Relaxed structures from a DFT study of these cases:
- triisobutylaluminium adsorbed on methylated amorphous SiO2 (a model of SiOCH), with 2.8 Si-CH3 and 1.4 OH per nm²
- the reaction O-H* + Al(iBu)3 → O-Al(iBu)2* + isobutane (Al(iBu)3 = triisobutylaluminium) on methylated amorphous SiO2 (a model of SiOCH), with 2.8 Si-CH3 and 1.4 OH per nm²

They can include metastable forms and reference structures, such as a clean host or a free molecule. Learned potentials proposed many of the starting structures, and made any amorphous part.

A slab (AlC16H47O56Si29), relaxed in r2SCAN+rVV10 with the first 34 atoms held:
149
Lattice="12.0481 0 0 -0.1842 12.0409 0 0 0 35" pbc="T T F"
H 6.495 8.504 6
H 1.397 2.37 6.221
H 5.891 4.253 6.189
H 11.44 11.547 6.236
O 0.269 11.59 6.618
O 0.771 2.226 6.933
O 8.161 3.645 7.092
H 10.634 4.226 7.212
Si 6.606 3.958 7.436
Si 6.571 8.685 7.449
Si 0.771 0.764 7.654
O 7.192 10.182 7.744
H 2.94 4.14 7.884
Si 9.444 3.98 8.027
O 5.941 2.668 8.148
O 7.549 7.546 8.092
O 5.076 8.57 8.086
O 2.237 0.405 8.21
O 6.488 5.182 8.481
O 9.145 0.083 8.704
O 11.695 0.874 8.784
O 9.067 5.368 8.81
O 3.884 10.753 8.875
O 9.703 2.679 8.951
Si 7.654 6.183 8.968
Si 7.948 10.878 9
Si 3.326 0.06 9.346
Si 10.2 1.178 9.301
Si 4.285 9.267 9.312
O 8.806 9.659 9.647
O 2.968 8.441 9.835
O 6.863 11.426 10.101
O 5.329 9.28 10.562
O 2.308 11.819 10.685
Si 3.019 4.3 9.331
O 3.006 5.894 9.472
O 4.47 1.166 9.661
Si 5.368 2.513 9.671
O 4.39 3.749 9.989
O 1.81 3.595 10.153
O 7.312 6.457 10.519
Si 2.845 7.025 10.585
O 6.531 2.607 10.82
O 10.331 1.095 10.903
Si 9.202 9.474 11.211
O 1.405 6.797 11.299
O 11.728 3.279 11.535
O 10.681 10.029 11.47
O 4.133 7.031 11.584
Si 1.301 3.327 11.668
O 9.018 7.963 11.72
Si 7.097 11.464 11.714
Si 10.462 2.357 11.906
O 9.031 3.162 11.855
Si 4.964 8.403 11.918
Si 7.579 2.402 12.045
Si 7.672 7.087 11.959
Si 2.009 0.299 12.131
O 7.951 0.837 12.077
O 8.181 10.349 12.094
O 1.956 1.933 12.219
O 0.317 11.838 12.346
O 6.405 7.966 12.512
O 1.689 4.581 12.647
O 5.862 11.26 12.731
Si 1.158 6.13 12.767
Si 11.432 10.605 12.775
O 3.961 9.253 12.855
O 7.989 5.968 13.055
O 0.264 9.362 13.294
O 2.74 11.63 13.264
O 10.753 1.835 13.399
O 11.703 6.126 13.378
O 7.092 2.742 13.551
O 1.93 7.187 13.748
H 9.201 3.907 13.78
O 10.389 11.257 13.862
Si 3.355 10.285 13.954
Si 1.131 8.49 14.359
Si 5.982 11.213 14.398
Si 10.301 0.711 14.457
Si 8.489 5.793 14.602
H 7.068 9.074 14.607
O 9.139 4.289 14.664
H 8.286 10.337 14.72
O 6.27 0.689 14.922
O 8.815 1.056 14.931
Si 7.373 1.87 14.942
O 9.709 6.827 14.945
O 2.256 9.521 14.88
O 4.542 10.701 14.935
Si 11.297 6.497 14.957
C 7.273 10.068 15.006
O 0.056 7.872 15.392
H 6.23 5.52 15.52
H 0.2 0.914 15.603
O 11.293 0.906 15.772
C 7.116 6.101 15.778
H 6.849 7.159 15.752
H 11.331 4.22 15.895
H 0.86 5.025 16.029
H 1.834 0.347 16.094
C 11.826 5.167 16.105
H 7.226 10.02 16.096
H 2.663 2.673 16.364
C 7.096 2.792 16.495
H 6.12 3.282 16.466
H 9.908 10.426 16.532
H 7.862 3.523 16.728
H 4.174 0.696 16.786
H 0.953 2.632 16.829
H 7.402 5.866 16.805
C 2.014 0.732 17.121
C 1.949 2.258 17.081
H 11.609 5.448 17.138
H 7.069 2.057 17.303
H 9.301 8.138 17.304
H 9.848 2.631 17.448
C 3.433 0.29 17.478
C 9.776 10.855 17.537
H 3.336 11.244 17.466
H 8.709 11.122 17.6
Al 11.071 0.45 17.731
C 0.966 0.139 18.077
H 2.193 2.66 18.069
H 0.94 11.093 18.123
C 9.169 8.517 18.321
C 10.149 2.092 18.36
H 8.112 8.78 18.444
H 3.674 0.638 18.487
H 9.805 4.832 18.528
H 11.095 9.426 18.45
C 10.049 9.744 18.561
H 9.197 1.8 18.832
H 11.814 3.368 18.849
H 9.393 7.707 19.022
H 1.218 0.497 19.086
C 10.852 3.083 19.296
C 10.032 4.359 19.488
H 9.077 4.124 19.969
C 9.868 10.262 19.985
H 10.55 5.091 20.114
H 8.849 10.636 20.128
H 10.553 11.089 20.204
H 11.768 1.555 20.55
C 11.141 2.443 20.652
H 10.046 9.483 20.729
H 10.205 2.136 21.13
H 11.648 3.137 21.326

A slab (AlC16H47O56Si29), relaxed in r2SCAN+rVV10 with the first 34 atoms held:
149
Lattice="12.0481 0 0 -0.1842 12.0409 0 0 0 35" pbc="T T F"
H 6.495 8.504 6
H 1.397 2.37 6.221
H 5.891 4.253 6.189
H 11.44 11.547 6.236
O 0.269 11.59 6.618
O 0.771 2.226 6.933
O 8.161 3.645 7.092
H 10.634 4.226 7.212
Si 6.606 3.958 7.436
Si 6.571 8.685 7.449
Si 0.771 0.764 7.654
O 7.192 10.182 7.744
H 2.94 4.14 7.884
Si 9.444 3.98 8.027
O 5.941 2.668 8.148
O 7.549 7.546 8.092
O 5.076 8.57 8.086
O 2.237 0.405 8.21
O 6.488 5.182 8.481
O 9.145 0.083 8.704
O 11.695 0.874 8.784
O 9.067 5.368 8.81
O 3.884 10.753 8.875
O 9.703 2.679 8.951
Si 7.654 6.183 8.968
Si 7.948 10.878 9
Si 3.326 0.06 9.346
Si 10.2 1.178 9.301
Si 4.285 9.267 9.312
O 8.806 9.659 9.647
O 2.968 8.441 9.835
O 6.863 11.426 10.101
O 5.329 9.28 10.562
O 2.308 11.819 10.685
Si 3.022 4.3 9.33
O 3.009 5.893 9.471
O 4.469 1.166 9.661
Si 5.367 2.512 9.669
O 4.392 3.75 9.989
O 1.814 3.589 10.148
O 7.309 6.457 10.518
Si 2.845 7.024 10.584
O 6.536 2.607 10.809
O 10.336 1.099 10.904
Si 9.198 9.477 11.215
O 1.403 6.786 11.292
O 11.733 3.285 11.53
O 10.672 10.036 11.494
O 4.132 7.033 11.584
Si 1.307 3.322 11.663
O 9.018 7.963 11.717
Si 7.095 11.468 11.713
O 9.035 3.169 11.843
Si 10.466 2.366 11.901
Si 4.966 8.403 11.918
Si 7.584 2.406 12.032
Si 7.672 7.088 11.956
Si 2.005 0.292 12.134
O 7.957 0.841 12.071
O 8.17 10.345 12.097
O 1.953 1.927 12.219
O 0.313 11.833 12.353
O 6.406 7.965 12.513
O 1.704 4.574 12.642
O 5.858 11.275 12.729
Si 1.165 6.12 12.762
Si 11.421 10.612 12.801
O 3.974 9.257 12.861
O 7.991 5.968 13.05
O 0.241 9.363 13.329
O 2.738 11.623 13.263
O 10.753 1.858 13.401
O 11.715 6.095 13.387
O 7.091 2.756 13.533
O 1.934 7.186 13.732
H 9.19 3.912 13.773
O 10.376 11.277 13.882
Si 3.358 10.284 13.958
Si 1.135 8.481 14.363
Si 5.976 11.234 14.396
Si 10.301 0.736 14.465
Si 8.493 5.801 14.596
H 7.086 9.103 14.623
O 9.137 4.294 14.658
H 8.289 10.378 14.758
O 6.261 0.712 14.911
O 8.806 1.075 14.923
Si 7.364 1.89 14.927
O 9.72 6.827 14.933
O 2.269 9.501 14.876
O 4.539 10.718 14.94
Si 11.304 6.476 14.959
C 7.271 10.102 15.021
O 0.082 7.836 15.401
H 0.04 1.55 15.548
H 2.455 1.62 15.452
H 6.228 5.564 15.517
O 11.339 0.967 15.744
H 6.877 7.192 15.74
C 7.124 6.13 15.772
H 11.261 4.219 15.951
H 0.819 4.975 16.074
C 11.791 5.152 16.137
H 7.195 10.058 16.109
C 2.277 2.154 16.393
H 1.271 2.591 16.383
H 2.965 3.004 16.418
H 6.106 3.347 16.39
C 7.07 2.839 16.459
H 10.706 9.994 16.464
H 1.751 11.468 16.519
H 7.842 3.561 16.697
H 7.407 5.897 16.8
H 4.354 0.411 16.88
H 9.352 10.948 17.009
H 11.576 5.472 17.16
H 6.999 2.12 17.277
H 9.46 7.962 17.331
C 10.348 10.591 17.317
C 1.443 11.985 17.44
Al 11.702 0.133 17.559
C 2.471 1.22 17.589
H 9.411 2.188 17.613
C 3.958 0.915 17.765
H 4.539 1.828 17.927
H 8.167 8.959 17.998
H -0.102 8.477 18.057
C 9.151 8.535 18.211
H 1.736 11.289 18.24
H 11.814 2.492 18.417
H 2.135 1.761 18.483
C 10.173 9.633 18.508
H 4.117 0.258 18.623
C 11.168 1.651 18.718
C 9.708 2.117 18.669
H 10.145 4.246 18.794
H 8.823 0.134 18.861
C 11.508 9.007 18.907
H 9.043 7.842 19.051
H 8.477 3.837 19.228
H 0.181 9.763 19.227
C 8.783 1.11 19.348
C 9.517 3.501 19.289
H 7.743 1.449 19.35
H 9.802 10.205 19.37
H 11.386 8.295 19.727
H 11.445 1.466 19.768
H 9.799 3.484 20.347
H 9.083 0.97 20.391

A slab (AlC16H47O56Si29), relaxed in r2SCAN+rVV10 with the first 34 atoms held:
149
Lattice="12.0481 0 0 -0.1842 12.0409 0 0 0 35" pbc="T T F"
H 6.495 8.504 6
H 1.397 2.37 6.221
H 5.891 4.253 6.189
H 11.44 11.547 6.236
O 0.269 11.59 6.618
O 0.771 2.226 6.933
O 8.161 3.645 7.092
H 10.634 4.226 7.212
Si 6.606 3.958 7.436
Si 6.571 8.685 7.449
Si 0.771 0.764 7.654
O 7.192 10.182 7.744
H 2.94 4.14 7.884
Si 9.444 3.98 8.027
O 5.941 2.668 8.148
O 7.549 7.546 8.092
O 5.076 8.57 8.086
O 2.237 0.405 8.21
O 6.488 5.182 8.481
O 9.145 0.083 8.704
O 11.695 0.874 8.784
O 9.067 5.368 8.81
O 3.884 10.753 8.875
O 9.703 2.679 8.951
Si 7.654 6.183 8.968
Si 7.948 10.878 9
Si 3.326 0.06 9.346
Si 10.2 1.178 9.301
Si 4.285 9.267 9.312
O 8.806 9.659 9.647
O 2.968 8.441 9.835
O 6.863 11.426 10.101
O 5.329 9.28 10.562
O 2.308 11.819 10.685
Si 3.01 4.297 9.33
O 3.006 5.893 9.46
O 4.473 1.164 9.663
Si 5.365 2.518 9.669
O 4.378 3.745 9.989
O 1.796 3.601 10.151
O 7.293 6.475 10.51
Si 2.848 7.021 10.574
O 6.539 2.642 10.8
O 10.316 1.083 10.904
Si 9.2 9.479 11.217
O 1.407 6.796 11.286
O 10.684 10.003 11.508
O 11.733 3.242 11.557
O 4.135 7.024 11.575
Si 1.303 3.318 11.671
O 9.001 7.968 11.726
Si 7.092 11.468 11.712
Si 10.468 2.318 11.941
O 9.044 3.149 11.878
Si 4.958 8.397 11.914
Si 7.572 2.422 12.035
Si 7.656 7.089 11.953
Si 1.991 0.306 12.12
O 7.912 0.854 12.055
O 8.188 10.366 12.098
O 1.992 1.938 12.216
O 0.285 11.883 12.286
O 6.395 7.971 12.524
O 1.693 4.58 12.642
Si 1.155 6.123 12.747
O 5.859 11.241 12.733
Si 11.448 10.638 12.781
O 3.929 9.228 12.857
O 7.966 5.941 13.017
O 11.689 6.122 13.326
O 0.392 9.447 13.257
O 2.686 11.593 13.261
O 10.759 1.802 13.43
O 7.05 2.771 13.529
H 9.227 3.878 13.723
O 1.924 7.185 13.735
Si 3.345 10.278 13.938
O 10.447 11.247 13.916
Si 1.123 8.485 14.33
Si 5.965 11.247 14.399
Si 10.29 0.702 14.529
O 9.167 4.265 14.606
Si 8.473 5.745 14.557
H 8.265 10.357 14.719
O 8.724 0.981 14.775
H 7.023 9.11 14.773
O 6.187 0.735 14.897
Si 7.352 1.864 14.893
Si 11.261 6.488 14.897
O 9.672 6.804 14.905
O 4.523 10.707 14.917
H 1.908 2.427 15.032
O 2.278 9.485 14.959
C 7.26 10.134 15.068
O -0.014 7.894 15.293
H 6.201 5.449 15.418
H 1.308 12.03 15.547
H 3.797 0.937 15.68
C 7.082 6.017 15.717
H 6.814 7.076 15.706
H 11.443 4.204 15.803
O 11.007 0.93 15.946
H 3.14 3.324 15.925
C 2.402 2.518 16.004
H 11.942 0.721 16.08
H 0.874 5.147 16.059
C 11.83 5.19 16.062
H 4.41 7.593 16.077
H 7.246 10.188 16.16
C 3.046 1.2 16.43
C 2.015 0.07 16.517
C 7.239 2.752 16.489
H 6.338 3.362 16.546
H 2.74 7.331 16.594
H 1.646 2.825 16.734
H 8.108 3.371 16.692
H 7.333 5.759 16.747
C 3.784 7.259 16.912
H 11.517 5.429 17.081
H 3.999 6.202 17.088
Al 2.222 10.234 17.078
H 1.253 0.371 17.258
H 7.166 1.987 17.266
H 4.782 9.915 17.26
H 11.743 9.691 17.409
H 4.487 2.188 17.73
H 0.651 8.255 17.653
C 3.76 1.374 17.768
C 0.638 9.332 17.849
C 3.922 9.608 17.868
H 6.203 8.014 18.048
H 4.288 0.464 18.06
C 4.042 8.102 18.161
H 3.04 1.612 18.558
C 5.408 7.762 18.757
H 4.041 10.151 18.819
H 3.277 7.83 18.9
H 5.496 6.698 18.996
H 11.73 11.51 19.284
C 0.565 9.531 19.377
H 1.438 11.536 19.471
H 10.48 9.22 19.566
H 11.43 7.741 19.722
H 5.59 8.332 19.67
H 1.469 9.096 19.826
C 0.527 11.008 19.767
C 11.407 8.804 19.971
H 0.416 11.131 20.847
H 11.37 8.898 21.06

A slab (AlC16H47O56Si29), relaxed in r2SCAN+rVV10 with the first 34 atoms held:
149
Lattice="12.0481 0 0 -0.1842 12.0409 0 0 0 35" pbc="T T F"
H 6.495 8.504 6
H 1.397 2.37 6.221
H 5.891 4.253 6.189
H 11.44 11.547 6.236
O 0.269 11.59 6.618
O 0.771 2.226 6.933
O 8.161 3.645 7.092
H 10.634 4.226 7.212
Si 6.606 3.958 7.436
Si 6.571 8.685 7.449
Si 0.771 0.764 7.654
O 7.192 10.182 7.744
H 2.94 4.14 7.884
Si 9.444 3.98 8.027
O 5.941 2.668 8.148
O 7.549 7.546 8.092
O 5.076 8.57 8.086
O 2.237 0.405 8.21
O 6.488 5.182 8.481
O 9.145 0.083 8.704
O 11.695 0.874 8.784
O 9.067 5.368 8.81
O 3.884 10.753 8.875
O 9.703 2.679 8.951
Si 7.654 6.183 8.968
Si 7.948 10.878 9
Si 3.326 0.06 9.346
Si 10.2 1.178 9.301
Si 4.285 9.267 9.312
O 8.806 9.659 9.647
O 2.968 8.441 9.835
O 6.863 11.426 10.101
O 5.329 9.28 10.562
O 2.308 11.819 10.685
Si 3.023 4.299 9.33
O 3.021 5.893 9.465
O 4.471 1.164 9.661
Si 5.368 2.512 9.67
O 4.39 3.745 9.991
O 1.811 3.594 10.149
O 7.309 6.461 10.517
Si 2.852 7.022 10.579
O 6.539 2.611 10.809
O 10.335 1.096 10.903
Si 9.199 9.479 11.214
O 1.409 6.782 11.282
O 11.735 3.276 11.54
O 10.674 10.04 11.486
O 4.138 7.032 11.582
Si 1.309 3.319 11.665
O 9.022 7.965 11.717
Si 7.093 11.467 11.716
Si 10.468 2.355 11.91
O 9.037 3.162 11.859
Si 4.971 8.401 11.919
Si 7.582 2.404 12.035
Si 7.676 7.089 11.954
Si 2.008 0.291 12.134
O 7.956 0.841 12.064
O 8.17 10.345 12.097
O 1.96 1.926 12.218
O 0.316 11.835 12.358
O 6.412 7.967 12.514
O 1.705 4.573 12.643
O 5.864 11.283 12.745
Si 1.166 6.119 12.751
Si 11.428 10.606 12.795
O 3.984 9.25 12.87
O 7.996 5.964 13.041
O 0.253 9.356 13.309
O 2.746 11.613 13.251
O 10.759 1.835 13.406
O 11.709 6.103 13.355
O 7.078 2.749 13.534
H 9.184 3.907 13.745
O 1.936 7.182 13.725
O 10.385 11.256 13.886
Si 3.358 10.279 13.959
Si 1.136 8.476 14.354
Si 5.966 11.25 14.414
Si 10.284 0.715 14.46
O 9.137 4.279 14.635
Si 8.493 5.786 14.587
H 7.057 9.117 14.687
H 8.279 10.378 14.745
O 6.228 0.73 14.937
O 8.777 1.034 14.881
Si 7.359 1.886 14.93
Si 11.306 6.46 14.936
O 9.721 6.807 14.936
O 2.262 9.504 14.875
O 4.531 10.72 14.95
C 7.267 10.125 15.048
O 0.072 7.827 15.378
H 1.911 2.063 15.549
H 6.208 5.587 15.462
H 0.079 1.323 15.574
O 11.26 0.942 15.784
H 3.356 1.091 15.769
H 11.355 4.159 15.796
C 7.117 6.114 15.754
H 6.902 7.184 15.756
H 1.794 0.298 15.868
H 0.858 4.992 16.042
C 2.33 1.22 16.123
C 11.819 5.107 16.067
H 7.22 10.115 16.14
H 6.265 3.465 16.422
C 7.154 2.836 16.477
H 8.015 3.45 16.721
H 7.372 5.832 16.776
H 9.917 8.91 16.823
H -0.031 10.239 16.768
H 11.545 5.343 17.098
H 7.006 2.118 17.285
H 2.964 3.551 17.45
H 8.889 0.558 17.605
C 2.266 1.507 17.623
H 9.148 10.273 17.643
H 4.268 2.376 17.689
H 0.533 2.784 17.654
Al 11.448 0.472 17.76
C 9.705 9.347 17.804
C 11.875 10.624 17.791
H 0 7.841 17.886
C 3.242 2.629 17.973
H 2.607 0.597 18.134
C 0.834 1.815 18.087
H 0.838 10.625 18.223
C 9.611 0.939 18.342
H 9.52 2.036 18.281
H 9.055 8.655 18.348
C 11.005 9.612 18.558
C 11.742 8.301 18.828
H 3.226 2.841 19.043
H 0.856 2.008 19.17
H 7.028 0.617 19.336
H 11.115 7.589 19.373
H 0.596 8.475 19.419
H 10.743 10.043 19.534
C 9.161 0.502 19.743
H 8.959 11.446 19.774
H 7.712 2.086 20.041
C 7.75 0.992 20.066
H 11.144 0.555 20.651
C 10.147 0.98 20.807
H 10.246 2.069 20.775
H 7.422 0.669 21.058
H 9.823 0.702 21.813

A slab (AlC16H47O56Si29), relaxed in r2SCAN+rVV10 with the first 34 atoms held:
149
Lattice="12.0481 0 0 -0.1842 12.0409 0 0 0 35" pbc="T T F"
H 6.495 8.504 6
H 1.397 2.37 6.221
H 5.891 4.253 6.189
H 11.44 11.547 6.236
O 0.269 11.59 6.618
O 0.771 2.226 6.933
O 8.161 3.645 7.092
H 10.634 4.226 7.212
Si 6.606 3.958 7.436
Si 6.571 8.685 7.449
Si 0.771 0.764 7.654
O 7.192 10.182 7.744
H 2.94 4.14 7.884
Si 9.444 3.98 8.027
O 5.941 2.668 8.148
O 7.549 7.546 8.092
O 5.076 8.57 8.086
O 2.237 0.405 8.21
O 6.488 5.182 8.481
O 9.145 0.083 8.704
O 11.695 0.874 8.784
O 9.067 5.368 8.81
O 3.884 10.753 8.875
O 9.703 2.679 8.951
Si 7.654 6.183 8.968
Si 7.948 10.878 9
Si 3.326 0.06 9.346
Si 10.2 1.178 9.301
Si 4.285 9.267 9.312
O 8.806 9.659 9.647
O 2.968 8.441 9.835
O 6.863 11.426 10.101
O 5.329 9.28 10.562
O 2.308 11.819 10.685
Si 3.011 4.3 9.329
O 3.005 5.894 9.466
O 4.472 1.165 9.661
Si 5.363 2.517 9.669
O 4.38 3.748 9.989
O 1.797 3.599 10.145
O 7.309 6.466 10.517
Si 2.848 7.023 10.58
O 6.53 2.63 10.811
O 10.327 1.093 10.904
Si 9.206 9.485 11.213
O 1.407 6.793 11.295
O 11.725 3.271 11.538
O 10.681 10.038 11.486
O 4.139 7.027 11.578
Si 1.298 3.317 11.663
O 9.022 7.972 11.72
Si 7.096 11.47 11.713
Si 10.462 2.347 11.92
O 9.032 3.165 11.863
Si 4.968 8.397 11.915
Si 7.574 2.415 12.035
Si 7.677 7.095 11.953
Si 2.011 0.295 12.135
O 7.935 0.851 12.055
O 8.181 10.356 12.098
O 1.964 1.928 12.202
O 0.324 11.828 12.352
O 6.409 7.967 12.517
O 1.694 4.572 12.64
O 5.87 11.266 12.744
Si 1.163 6.117 12.758
Si 11.433 10.606 12.797
O 3.965 9.242 12.856
O 8.008 5.97 13.037
O 0.258 9.346 13.302
O 2.753 11.62 13.256
O 10.749 1.836 13.411
O 11.707 6.116 13.373
O 7.067 2.752 13.539
O 1.937 7.17 13.743
H 9.213 3.892 13.751
Si 3.357 10.277 13.948
O 10.405 11.245 13.898
Si 1.134 8.47 14.35
Si 5.975 11.239 14.408
Si 10.319 0.716 14.49
O 9.165 4.283 14.633
Si 8.503 5.778 14.58
H 7.081 9.114 14.731
H 8.293 10.389 14.733
O 8.764 0.997 14.823
O 6.214 0.72 14.938
Si 7.37 1.857 14.909
O 2.259 9.503 14.876
O 4.548 10.68 14.936
H 1.732 2.195 14.983
Si 11.305 6.469 14.952
O 9.716 6.81 14.964
C 7.289 10.134 15.06
H 3.489 2.122 15.173
H 6.227 5.473 15.424
O 0.074 7.84 15.397
C 2.559 2.457 15.646
H 2.594 3.547 15.726
C 7.094 6.065 15.722
H 6.809 7.119 15.676
O 11.25 0.98 15.783
H 11.49 4.142 15.753
C 11.824 5.123 16.092
H 0.865 5.113 16.174
H 7.251 10.156 16.153
H 1.474 11.979 16.159
H 3.385 -0.001 16.387
H 11.422 0.257 16.391
C 7.236 2.766 16.495
H 6.325 3.364 16.539
H 8.095 3.402 16.692
H 7.338 5.835 16.76
H -0.142 10.308 16.849
C 2.432 0.253 16.87
C 2.39 1.788 17.009
H 5.1 8.51 16.985
H 10.141 10.459 16.971
H 11.422 5.296 17.094
H 3.468 9.145 17.125
H 7.17 2.011 17.283
H 1.411 2.087 17.408
C 11.058 10.277 17.542
H 4.453 1.923 17.644
C 4.371 8.907 17.697
H 5.131 10.902 17.688
H 11.001 9.25 17.913
C 3.469 2.266 17.977
H 3.497 3.357 18.048
H 11.485 0.234 18.318
H 4.124 8.111 18.407
C 4.909 10.128 18.437
H 6.97 9.396 18.468
Al 2.176 11.269 18.549
C 11.224 11.25 18.71
H 3.314 1.88 18.992
H 9.082 11.476 19.04
C 6.211 9.779 19.157
C 3.848 10.677 19.404
C 0.467 10.944 19.48
C 9.982 11.209 19.599
H 6.628 10.65 19.669
H 0.434 9.906 19.843
H 6.029 9.008 19.912
H 9.838 10.204 20.006
H 4.269 11.527 19.963
H 3.634 9.915 20.167
H 0.497 11.548 20.4
H 10.078 11.9 20.439

A slab (AlC16H47O56Si29), relaxed in r2SCAN+rVV10 with the first 34 atoms held:
149
Lattice="12.0481 0 0 -0.1842 12.0409 0 0 0 35" pbc="T T F"
H 6.495 8.504 6
H 1.397 2.37 6.221
H 5.891 4.253 6.189
H 11.44 11.547 6.236
O 0.269 11.59 6.618
O 0.771 2.226 6.933
O 8.161 3.645 7.092
H 10.634 4.226 7.212
Si 6.606 3.958 7.436
Si 6.571 8.685 7.449
Si 0.771 0.764 7.654
O 7.192 10.182 7.744
H 2.94 4.14 7.884
Si 9.444 3.98 8.027
O 5.941 2.668 8.148
O 7.549 7.546 8.092
O 5.076 8.57 8.086
O 2.237 0.405 8.21
O 6.488 5.182 8.481
O 9.145 0.083 8.704
O 11.695 0.874 8.784
O 9.067 5.368 8.81
O 3.884 10.753 8.875
O 9.703 2.679 8.951
Si 7.654 6.183 8.968
Si 7.948 10.878 9
Si 3.326 0.06 9.346
Si 10.2 1.178 9.301
Si 4.285 9.267 9.312
O 8.806 9.659 9.647
O 2.968 8.441 9.835
O 6.863 11.426 10.101
O 5.329 9.28 10.562
O 2.308 11.819 10.685
Si 3.022 4.3 9.331
O 3.008 5.893 9.475
O 4.47 1.166 9.661
Si 5.369 2.512 9.673
O 4.393 3.75 9.989
O 1.813 3.592 10.152
O 7.308 6.457 10.518
Si 2.844 7.026 10.586
O 6.53 2.606 10.826
O 10.334 1.096 10.902
Si 9.199 9.474 11.212
O 1.405 6.792 11.3
O 11.728 3.285 11.529
O 10.677 10.026 11.479
O 4.131 7.035 11.586
Si 1.302 3.324 11.666
O 9.018 7.961 11.717
Si 7.096 11.467 11.714
Si 10.464 2.361 11.9
O 9.032 3.166 11.852
Si 4.966 8.403 11.919
Si 7.583 2.4 12.047
Si 7.672 7.086 11.955
Si 2.004 0.294 12.132
O 7.963 0.838 12.069
O 8.172 10.344 12.095
O 1.949 1.929 12.221
O 0.313 11.831 12.344
O 6.407 7.964 12.511
O 1.691 4.576 12.648
O 5.862 11.286 12.737
Si 1.16 6.125 12.769
Si 11.435 10.596 12.783
O 3.978 9.259 12.865
O 7.991 5.965 13.047
O 0.268 9.351 13.296
O 2.736 11.625 13.262
O 10.76 1.837 13.391
O 11.706 6.117 13.384
O 7.107 2.732 13.56
O 1.935 7.179 13.749
H 9.197 3.915 13.753
O 10.391 11.246 13.872
Si 3.356 10.287 13.959
Si 10.321 0.707 14.45
Si 1.137 8.482 14.362
Si 5.978 11.23 14.405
O 9.158 4.294 14.64
Si 8.495 5.792 14.593
H 7.063 9.083 14.562
H 8.279 10.341 14.737
O 8.83 1.026 14.923
O 9.708 6.831 14.947
O 2.265 9.51 14.879
O 4.535 10.726 14.942
O 6.281 0.698 14.95
Si 7.401 1.861 14.951
Si 11.295 6.493 14.96
C 7.261 10.064 14.996
O 0.066 7.86 15.396
H 2.359 1.324 15.458
H 0.152 1.379 15.488
H 6.224 5.52 15.479
O 11.367 0.937 15.718
H 6.853 7.149 15.745
H 11.348 4.201 15.85
C 7.112 6.088 15.759
H 0.84 5.055 16.112
C 11.8 5.157 16.114
H 7.187 9.981 16.082
H 3.051 2.762 16.195
C 2.268 2.008 16.312
H 1.318 2.555 16.254
C 7.21 2.794 16.51
H 6.296 3.39 16.499
H 8.056 3.438 16.731
H 9.659 10.687 16.714
H 7.382 5.833 16.785
H 1.495 11.392 16.888
H 4.151 0.121 17.031
H 11.498 5.401 17.136
H 7.111 2.056 17.309
C 2.395 1.242 17.632
C 1.413 0.062 17.69
Al 11.505 0.408 17.651
H 10.88 9.965 17.709
C 10.187 10.818 17.673
H 7.468 11.474 17.695
C 3.844 0.799 17.832
H 4.532 1.65 17.836
H 9.977 2.442 17.941
H 8.122 8.962 17.938
H 11.639 2.889 18.218
H 2.143 1.942 18.439
C 10.891 2.115 18.461
H 8.562 0.647 18.594
H 1.426 11.538 18.614
C 8.005 11.662 18.631
H 3.957 0.269 18.78
C 9.15 10.665 18.798
C 8.604 9.239 18.881
H 9.409 8.523 19.058
H 7.282 11.591 19.447
H 7.867 9.13 19.682
H 9.638 10.883 19.76
H 9.176 3.759 19.898
C 10.651 2.165 19.977
H 9.902 1.407 20.24
H 10.828 4.311 20.193
C 10.105 3.521 20.422
H 0.265 0.843 20.484
H 0.664 2.562 20.51
C 11.929 1.834 20.744
H 9.906 3.55 21.496
H 11.767 1.856 21.824
